Relaxed point defects in LiTa3TiN5 (C2/m)

Each is one defect in a periodic cell, named by the atoms that it adds and removes. Nearby atoms may have rearranged, and its site needn't be the most stable one. Unless it was free, the lattice is the bulk crystal's, which may come from another functional.

O in place of one N atom (Li12N59OTa36Ti12), relaxed in r2SCAN:
120
Lattice="-5.1615 0 10.3064 2.5983 7.4736 10.3286 -2.5983 7.4736 -10.3286" pbc="T T T"
Li -2.593 7.474 -5.169
N -4.354 7.474 -3.973
N -1.721 5.963 -3.947
N -1.721 8.985 -3.947
Ta -0.835 4.483 -2.608
Ta -3.474 6.006 -2.611
Ta -6.064 7.474 -2.596
Ta -0.889 7.474 -2.578
Ta -3.474 8.941 -2.611
Ta -0.835 10.464 -2.608
N -4.338 7.474 -1.387
N -1.743 5.955 -1.267
N -1.743 8.992 -1.267
N -1.704 3.007 -1.24
N -1.704 11.941 -1.24
Ta 0 2.848 -0.003
Ta -2.585 4.631 -0.008
Li -5.162 6.19 -0.05
Li -2.576 7.474 -0.007
Li -5.162 8.757 -0.05
Ta -2.585 10.316 -0.008
Ta 0 12.099 -0.003
N -3.469 3.006 1.23
N -0.882 4.467 1.238
N -0.882 10.48 1.238
N -3.469 11.941 1.23
N -0.831 1.51 1.262
N -3.435 5.963 1.254
O -5.998 7.474 1.325
N -3.435 8.984 1.254
N -0.831 13.438 1.262
N -0.837 7.474 1.378
Ta -1.747 2.989 2.6
Ta -4.337 4.489 2.593
Ta -6.881 5.987 2.6
Ta -1.699 6.005 2.596
Ta -4.259 7.474 2.579
Ta -1.699 8.942 2.596
Ta -6.881 8.96 2.6
Ta -4.337 10.458 2.593
Ta -1.747 11.959 2.6
N -0.856 1.518 3.939
N -3.453 5.965 3.932
N -5.991 7.474 3.913
N -3.453 8.982 3.932
N -0.856 13.429 3.939
N -3.456 2.999 3.961
N -6.05 4.486 3.95
N -0.871 4.475 3.968
N -0.817 7.474 3.958
N -6.05 10.461 3.95
N -0.871 10.472 3.968
N -3.456 11.949 3.961
Ti -5.166 2.908 5.145
Ti -5.166 12.039 5.145
Ti -2.58 1.444 5.153
Ti 0.002 2.916 5.184
Ti -2.581 4.571 5.16
Ti -5.17 6.033 5.153
Ti 0.008 6.032 5.159
Li -2.575 7.474 5.16
Ti -5.17 8.915 5.153
Ti 0.008 8.915 5.159
Ti -2.581 10.376 5.16
Ti 0.002 12.031 5.184
Ti -2.58 13.503 5.153
N -4.29 4.479 6.341
N -4.341 7.474 6.349
N -4.29 10.468 6.341
N -4.295 1.516 6.364
N -1.706 2.998 6.35
N 0.884 4.479 6.357
N -1.708 5.96 6.375
N 0.832 7.474 6.363
N -1.708 8.987 6.375
N 0.884 10.468 6.357
N -1.706 11.95 6.35
N -4.295 13.431 6.364
Ta -3.411 2.99 7.705
Ta -0.824 4.482 7.714
Ta -3.463 6.005 7.711
Ta 1.711 6.004 7.722
Ta -0.878 7.474 7.742
Ta -3.463 8.942 7.711
Ta 1.711 8.943 7.722
Ta -0.824 10.465 7.714
Ta -3.411 11.957 7.705
N -4.322 7.474 8.931
N 0.849 7.474 8.946
N -4.318 1.514 9.049
N -4.318 13.433 9.049
N -1.692 3.003 9.081
N -4.277 4.467 9.072
N -1.732 5.955 9.055
N -1.732 8.992 9.055
N -4.277 10.481 9.072
N -1.692 11.944 9.081
Ta -2.571 4.633 10.314
Li -5.159 6.222 10.308
Li 0 6.219 10.323
Li -2.58 7.474 10.315
Li 2.478 7.474 10.256
Li -5.159 8.725 10.308
Li 0 8.728 10.323
Ta -2.571 10.315 10.314
N -3.456 2.992 11.551
N -3.417 5.951 11.578
N -3.417 8.996 11.578
N -3.456 11.955 11.551
N -0.826 7.474 11.702
Ta -4.324 4.477 12.915
Ta -1.685 6.004 12.92
Ta -4.272 7.474 12.887
Ta 0.907 7.474 12.901
Ta -1.685 8.943 12.92
Ta -4.324 10.471 12.915
N -3.44 5.956 14.254
N -0.804 7.474 14.283
N -3.44 8.991 14.254
Li -2.566 7.474 15.473
